Relaxed point defects in CaMg9Si10As20 (I-4)

Each is one defect in a periodic cell, named by the atoms that it adds and removes. Nearby atoms may have rearranged, and its site needn't be the most stable one. Unless it was free, the lattice is the bulk crystal's, which may come from another functional.

Si in place of one Ca atom (As40CaMg18Si21, charge +1, atomic moments summing to 0.4 μB), relaxed in r2SCAN:
80
Lattice="0 0 10.564 0 -13.3916 0 13.3916 0 0" pbc="T T T"
Si 12.107 -9.474 0.071
Si 1.288 -3.926 0.067
Si 0.008 0.001 0.155
As 2.195 -12.809 1.222
As 11.201 -0.578 1.223
As 5.847 -11.265 1.299
As 10.261 -10.155 1.347
As 0.528 -8.611 1.306
As 4.89 -7.461 1.304
As 8.503 -5.929 1.302
As 12.87 -4.789 1.312
As 3.131 -3.239 1.343
As 7.551 -2.12 1.304
Mg 6.696 -13.387 2.598
Si 10.739 -12.073 2.624
Mg 1.364 -10.713 2.633
Si 5.357 -9.377 2.626
Mg 9.397 -8.018 2.642
Si 13.39 -6.701 2.625
Mg 3.989 -5.377 2.643
Si 8.035 -4.009 2.627
Mg 12.026 -2.684 2.629
Si 2.646 -1.318 2.618
As 8.837 -12.609 3.924
As 12.639 -11.594 3.93
As 7.313 -9.018 3.9
As 6.073 -4.374 3.893
As 0.746 -1.803 3.925
As 4.55 -0.784 3.914
As 3.449 -9.846 3.974
As 11.505 -7.153 3.974
As 1.883 -6.255 3.975
As 9.945 -3.559 3.975
Si 8.068 -10.793 5.241
Mg 12.026 -9.399 5.246
Mg 1.371 -3.996 5.235
Si 5.324 -2.596 5.231
Mg 4.035 -12.019 5.288
Si 2.574 -8.088 5.315
Si 10.823 -5.317 5.314
Mg 9.369 -1.375 5.281
Si 0.001 -0.003 5.258
Ca 6.703 -6.69 5.42
As 1.827 -12.648 6.557
As 6.248 -11.489 6.585
As 9.858 -9.987 6.578
As 12.628 -4.522 6.643
As 3.535 -3.404 6.574
As 7.147 -1.895 6.564
As 11.569 -0.748 6.564
As 0.769 -8.876 6.656
As 4.275 -7.313 6.724
As 9.126 -6.075 6.739
Mg 10.694 -12.094 7.924
Si 1.36 -10.801 7.934
Mg 5.359 -9.4 7.916
Si 9.435 -8.08 7.925
Mg 0.004 -6.697 7.934
Si 3.96 -5.308 7.92
Mg 8.038 -3.978 7.91
Si 12.031 -2.6 7.93
Mg 2.699 -1.301 7.924
Si 6.697 -0.001 7.899
As 8.585 -12.917 9.231
As 3.251 -10.262 9.227
As 7.477 -8.494 9.197
As 5.922 -4.9 9.19
As 10.144 -3.14 9.234
As 4.81 -0.485 9.232
As 12.862 -11.398 9.324
As 11.347 -7.709 9.257
As 2.052 -5.694 9.257
As 0.525 -2.011 9.319
Si 4.078 -12.049 10.521
Mg 8.053 -10.688 10.55
Mg 2.691 -7.982 10.487
Si 6.699 -6.696 10.54
Mg 10.706 -5.42 10.489
Si 9.325 -1.345 10.523
Mg 5.344 -2.709 10.555

Si in place of one Mg atom (As40Ca2Mg17Si21, charge +2), relaxed in r2SCAN:
80
Lattice="0 0 10.564 0 -13.3916 0 13.3916 0 0" pbc="T T T"
Si 4.127 -12.106 0.012
Si 6.692 -6.629 0.046
Mg 10.747 -5.33 0.055
Ca 13.21 -13.366 0.542
As 5.925 -11.265 1.247
As 7.332 -2.128 1.231
As 10.258 -10.158 1.266
As 0.521 -8.622 1.295
As 4.896 -7.474 1.323
As 13.028 -4.785 1.337
As 3.295 -3.22 1.263
As 2.413 -12.752 1.397
As 8.491 -5.909 1.367
As 10.705 -0.775 1.571
Si 10.591 -12.062 2.645
Si 5.388 -9.41 2.619
Mg 9.427 -8.075 2.618
Si 0.048 -6.724 2.625
Mg 4.006 -5.394 2.64
Si 7.948 -4.015 2.641
Si 2.81 -1.27 2.647
Mg 6.699 -13.326 2.664
Mg 1.413 -10.66 2.677
Mg 12.025 -2.782 2.653
As 12.616 -11.653 3.826
As 0.797 -1.798 3.805
As 7.357 -9.118 3.854
As 11.517 -7.181 3.932
As 6.022 -4.345 3.919
As 9.91 -3.584 3.938
As 3.491 -9.796 3.995
As 1.909 -6.214 3.974
As 4.622 -0.772 4.025
As 8.795 -12.587 4.062
Mg 12.038 -9.436 5.218
Ca 6.707 -6.751 5.179
Mg 1.336 -3.973 5.208
Si 0.024 -0.026 5.213
Mg 4.009 -11.978 5.315
Si 8.017 -10.79 5.349
Si 2.647 -8.013 5.32
Si 10.762 -5.367 5.266
Si 5.347 -2.595 5.296
Mg 9.45 -1.392 5.265
As 1.807 -12.628 6.553
As 9.838 -9.945 6.617
As 0.827 -8.849 6.591
As 9.031 -6.103 6.64
As 12.572 -4.551 6.562
As 3.512 -3.385 6.571
As 7.209 -1.922 6.558
As 11.624 -0.78 6.572
As 6.188 -11.49 6.692
As 4.386 -7.26 6.712
Mg 10.759 -12.055 7.887
Si 1.318 -10.756 7.914
Si 9.435 -8.002 7.938
Mg 13.376 -6.698 7.883
Si 3.936 -5.277 7.907
Mg 8.094 -3.996 7.872
Si 12.068 -2.673 7.92
Mg 2.572 -1.342 7.919
Si 6.745 -0.059 7.898
Mg 5.344 -9.357 7.97
As 8.606 -12.9 9.2
As 3.281 -10.371 9.201
As 7.447 -8.363 9.187
As 2.109 -5.844 9.245
As 5.895 -4.731 9.242
As 10.139 -3.166 9.239
As 4.814 -0.655 9.243
As 12.822 -11.185 9.256
As 11.305 -7.534 9.295
As 0.531 -2.179 9.314
Mg 8.064 -10.614 10.468
Si 12.096 -9.372 10.545
Mg 2.724 -8.105 10.509
Si 1.374 -4.012 10.495
Si 5.319 -2.703 10.534
Si 9.224 -1.371 10.461

Si in place of one Mg atom (As40Ca2Mg17Si21, charge +1, atomic moments summing to 0.4 μB), relaxed in r2SCAN:
80
Lattice="0 0 10.564 0 -13.3916 0 13.3916 0 0" pbc="T T T"
Si 6.724 -6.76 0.003
Mg 10.738 -5.341 0.045
Ca 13.23 -13.367 0.551
As 3.317 -3.206 1.233
As 7.293 -2.17 1.185
As 5.908 -11.236 1.275
As 10.269 -10.166 1.3
As 0.509 -8.61 1.323
As 4.924 -7.495 1.335
As 8.488 -5.945 1.34
As 13.013 -4.768 1.326
As 2.427 -12.725 1.372
As 10.721 -0.783 1.545
Mg 6.672 -13.364 2.606
Si 10.591 -12.089 2.649
Mg 9.415 -8.072 2.63
Si 0.038 -6.698 2.628
Mg 4.03 -5.378 2.599
Si 7.927 -4.034 2.604
Si 2.834 -1.261 2.606
Mg 1.415 -10.667 2.67
Si 5.392 -9.4 2.652
Mg 12.021 -2.776 2.68
As 12.62 -11.671 3.818
As 0.821 -1.787 3.796
As 7.348 -9.073 3.902
As 11.512 -7.163 3.931
As 6.023 -4.361 3.927
As 9.885 -3.587 3.933
As 8.764 -12.595 4.031
As 3.481 -9.804 4.002
As 1.924 -6.204 3.951
As 4.626 -0.779 4.024
Mg 12.038 -9.439 5.168
Mg 1.375 -3.96 5.214
Si 0.038 -0.027 5.218
Mg 4.006 -11.99 5.314
Si 8.019 -10.789 5.334
Si 2.632 -8.014 5.304
Ca 6.721 -6.72 5.262
Si 10.754 -5.359 5.272
Si 5.351 -2.603 5.305
Mg 9.41 -1.395 5.276
As 12.58 -4.535 6.546
As 1.807 -12.615 6.577
As 9.867 -9.967 6.582
As 0.796 -8.835 6.56
As 3.534 -3.385 6.615
As 7.187 -1.919 6.607
As 11.619 -0.783 6.557
As 6.195 -11.491 6.669
As 4.362 -7.268 6.696
As 9.062 -6.103 6.693
Mg 10.766 -12.061 7.893
Si 1.311 -10.715 7.914
Mg 5.342 -9.361 7.949
Si 9.452 -8.05 7.934
Mg 13.371 -6.69 7.875
Si 3.967 -5.308 7.93
Mg 8.043 -4.02 7.929
Si 12.07 -2.667 7.921
Si 6.704 -0.03 7.925
Mg 2.63 -1.306 7.967
As 8.614 -12.92 9.193
As 3.231 -10.221 9.214
As 7.498 -8.514 9.184
As 2.093 -5.823 9.239
As 10.136 -3.177 9.233
As 12.828 -11.183 9.266
As 11.312 -7.551 9.295
As 5.915 -4.889 9.288
As 0.539 -2.162 9.303
As 4.794 -0.497 9.302
Si 5.306 -2.717 10.378
Si 4.11 -11.969 10.541
Mg 8.088 -10.694 10.515
Si 1.383 -3.988 10.502
Si 9.203 -1.396 10.466
Si 12.097 -9.375 10.561
Mg 2.703 -8.024 10.557
